Relaxed structures: P63/mmc Ti3Al(0001) on P63/mmc Mg(0001)

4 cells of Ti3Al(0001) on 13 of Mg(0001), with [2-1-10] along [7-5-20]; the film is strained by −1.3% and −1.3% in the plane and +0.7% along its normal. The learned potential PET-MAD placed the film on the substrate, for up to three pairs of terminations. DFT then relaxed up to 6 Å on each side of the interface, with the rest of the substrate held and the rest of the film rigid, and the same atoms of each slab alone.

The interface (20 Al, 65 Mg and 60 Ti atoms), relaxed in r2SCAN+rVV10:
145
Lattice="-3.1418 10.8834 0 -7.8544 -8.1625 0 0 0 35.84" pbc="T T F"
Mg -7.854 -4.534 6.8
Mg -4.713 -4.534 6.8
Mg -9.425 -1.814 6.8
Mg -6.283 -1.814 6.8
Mg -3.142 -1.814 6.8
Mg -7.854 0.907 6.8
Mg -4.713 0.907 6.8
Mg -1.571 0.907 6.8
Mg -9.425 3.628 6.8
Mg -6.283 3.628 6.8
Mg -3.142 3.628 6.8
Mg -4.713 6.349 6.8
Mg -3.142 9.07 6.8
Mg -7.853 -6.35 9.416
Mg -6.282 -3.629 9.416
Mg -7.853 -0.908 9.416
Mg -4.711 -0.908 9.416
Mg -1.57 -0.908 9.416
Mg -9.424 1.813 9.416
Mg -6.282 1.813 9.416
Mg -3.14 1.813 9.416
Mg -7.853 4.534 9.416
Mg -4.711 4.534 9.416
Mg -1.57 4.534 9.416
Mg -6.282 7.254 9.416
Mg -3.14 7.254 9.416
Mg -7.854 -4.535 12.013
Mg -4.713 -4.535 12.013
Mg -9.425 -1.814 12.013
Mg -6.284 -1.814 12.013
Mg -3.142 -1.814 12.013
Mg -7.854 0.907 12.013
Mg -4.713 0.907 12.013
Mg -1.571 0.907 12.013
Mg -9.425 3.628 12.013
Mg -6.284 3.628 12.013
Mg -3.142 3.628 12.013
Mg -4.713 6.349 12.013
Mg -3.142 9.069 12.013
Mg -7.861 -6.381 14.586
Mg -6.342 -3.596 14.574
Mg -1.578 -0.967 14.572
Mg -7.87 -0.872 14.611
Mg -4.722 -0.908 14.591
Mg -9.407 1.828 14.587
Mg -6.234 1.842 14.574
Mg -3.108 1.799 14.611
Mg -7.883 4.541 14.589
Mg -4.699 4.536 14.564
Mg -1.593 4.544 14.561
Mg -6.314 7.228 14.609
Mg -3.147 7.235 14.557
Mg -8.059 -4.636 17.099
Mg -4.887 -4.422 17.143
Mg -1.587 0.698 17.134
Mg -7.663 0.988 17.14
Mg -6.243 3.826 17.102
Mg -2.972 8.925 17.098
Mg -9.405 -1.895 17.166
Mg -3.164 -1.871 17.195
Mg -6.326 -1.772 17.195
Mg -4.651 0.918 17.188
Mg -3.204 3.628 17.172
Mg -4.657 6.392 17.174
Mg -9.424 3.613 17.285
Ti -6.906 -4.5 19.736
Ti -5.046 -2.535 19.748
Al -7.86 -1.817 19.686
Ti -3.12 -0.371 19.747
Ti -5.96 0.208 19.744
Al -3.951 2.286 19.679
Ti -6.762 2.809 19.742
Ti -1.96 4.383 19.731
Ti -4.682 4.954 19.733
Ti -2.81 7.018 19.721
Al -5.481 7.73 19.683
Ti -3.626 9.902 19.732
Ti -8.751 0.915 19.783
Ti -1.137 1.708 19.771
Ti -7.405 5.591 19.788
Al -9.433 3.648 19.936
Al -5.47 -4.075 22.05
Ti -8.225 -3.386 21.99
Ti -3.504 -2.022 21.998
Ti -6.304 -1.378 21.998
Ti -9.018 -0.725 21.998
Al -1.58 0.051 22.045
Ti -4.345 0.725 21.997
Al -7.098 1.349 22.048
Ti -2.423 2.743 21.995
Ti -5.126 3.392 21.983
Al -3.147 5.457 22.03
Ti -5.859 6.189 22.005
Ti -3.942 8.202 21.982
Ti -7.451 -6.086 22.058
Ti -9.842 2.065 22.059
Ti -7.85 4.073 22.056
Ti -7.041 -4.507 24.359
Ti -5.116 -2.51 24.359
Al -7.859 -1.797 24.358
Ti -3.114 -0.426 24.359
Ti -5.92 0.267 24.359
Ti -8.612 0.934 24.359
Ti -1.189 1.571 24.359
Al -3.932 2.284 24.358
Ti -6.687 2.932 24.359
Al -9.43 3.645 24.358
Ti -1.993 4.348 24.359
Ti -4.684 5.016 24.359
Ti -7.491 5.708 24.359
Ti -2.76 7.013 24.359
Al -5.502 7.726 24.358
Ti -3.564 9.79 24.359
Ti -7.447 -6.118 26.711
Al -5.501 -4.063 26.66
Ti -8.244 -3.36 26.712
Ti -3.519 -2.037 26.711
Ti -6.309 -1.35 26.713
Ti -9.017 -0.676 26.711
Al -1.574 0.018 26.66
Ti -4.316 0.721 26.712
Al -7.072 1.379 26.66
Ti -9.814 2.082 26.712
Ti -2.381 2.731 26.713
Ti -5.09 3.405 26.711
Ti -7.88 4.092 26.713
Al -3.145 5.46 26.66
Ti -5.887 6.163 26.712
Ti -3.952 8.173 26.713
Ti -6.991 -4.496 28.956
Ti -5.138 -2.57 28.96
Ti -3.064 -0.415 28.956
Ti -5.966 0.305 28.963
Ti -8.562 0.945 28.956
Ti -1.21 1.511 28.96
Ti -6.708 2.871 28.96
Ti -2.039 4.386 28.963
Ti -4.634 5.027 28.956
Ti -7.537 5.747 28.963
Ti -2.781 6.953 28.96
Ti -3.61 9.828 28.963
Al -7.864 -1.8 29.061
Al -3.937 2.281 29.061
Al -9.435 3.642 29.061
Al -5.507 7.723 29.061

The strained slab of P63/mmc Ti3Al(0001) alone (20 Al and 60 Ti atoms), relaxed in r2SCAN+rVV10:
80
Lattice="-3.1418 10.8834 0 -7.8544 -8.1625 0 0 0 23.04" pbc="T T F"
Al -7.861 -1.8 6.826
Al -3.933 2.282 6.826
Al -9.432 3.642 6.826
Al -5.505 7.723 6.826
Ti -7.034 -4.509 6.937
Ti -5.123 -2.527 6.922
Ti -3.106 -0.427 6.936
Ti -5.929 0.272 6.934
Ti -8.604 0.933 6.936
Ti -1.196 1.555 6.922
Ti -6.694 2.915 6.923
Ti -2.002 4.353 6.934
Ti -4.677 5.015 6.936
Ti -7.5 5.713 6.934
Ti -2.766 6.997 6.923
Ti -3.573 9.794 6.935
Ti -7.445 -6.125 9.165
Al -5.503 -4.065 9.206
Ti -8.246 -3.358 9.167
Ti -3.518 -2.044 9.165
Ti -6.317 -1.352 9.164
Ti -9.016 -0.683 9.165
Al -1.576 0.016 9.206
Ti -4.319 0.724 9.167
Al -7.074 1.377 9.206
Ti -9.816 2.084 9.167
Ti -2.389 2.73 9.164
Ti -5.089 3.398 9.165
Ti -7.888 4.09 9.164
Al -3.147 5.458 9.206
Ti -5.889 6.165 9.167
Ti -3.961 8.171 9.165
Ti -7.042 -4.509 11.52
Ti -5.118 -2.512 11.519
Al -7.86 -1.799 11.519
Ti -3.115 -0.428 11.52
Ti -5.922 0.265 11.519
Ti -8.613 0.932 11.52
Ti -1.19 1.569 11.519
Al -3.933 2.282 11.519
Ti -6.689 2.93 11.519
Al -9.431 3.642 11.519
Ti -1.994 4.346 11.519
Ti -4.686 5.013 11.52
Ti -7.492 5.706 11.519
Ti -2.761 7.011 11.519
Al -5.504 7.723 11.519
Ti -3.565 9.787 11.519
Al -5.503 -4.065 13.82
Al -1.576 0.016 13.82
Al -7.074 1.376 13.82
Al -3.147 5.458 13.82
Ti -7.448 -6.12 13.871
Ti -8.245 -3.362 13.872
Ti -3.521 -2.039 13.871
Ti -6.31 -1.352 13.873
Ti -9.019 -0.679 13.871
Ti -4.318 0.719 13.872
Ti -9.816 2.079 13.872
Ti -2.383 2.729 13.873
Ti -5.092 3.403 13.871
Ti -7.881 4.09 13.873
Ti -5.889 6.161 13.872
Ti -3.954 8.171 13.873
Ti -6.992 -4.499 16.117
Ti -5.139 -2.573 16.121
Ti -3.065 -0.417 16.117
Ti -5.968 0.303 16.123
Ti -8.563 0.943 16.117
Ti -1.212 1.509 16.121
Ti -6.71 2.869 16.121
Ti -2.041 4.384 16.123
Ti -4.636 5.024 16.117
Ti -7.539 5.745 16.123
Ti -2.783 6.95 16.121
Ti -3.611 9.826 16.123
Al -7.865 -1.802 16.221
Al -3.938 2.279 16.221
Al -9.436 3.64 16.221
Al -5.509 7.721 16.221
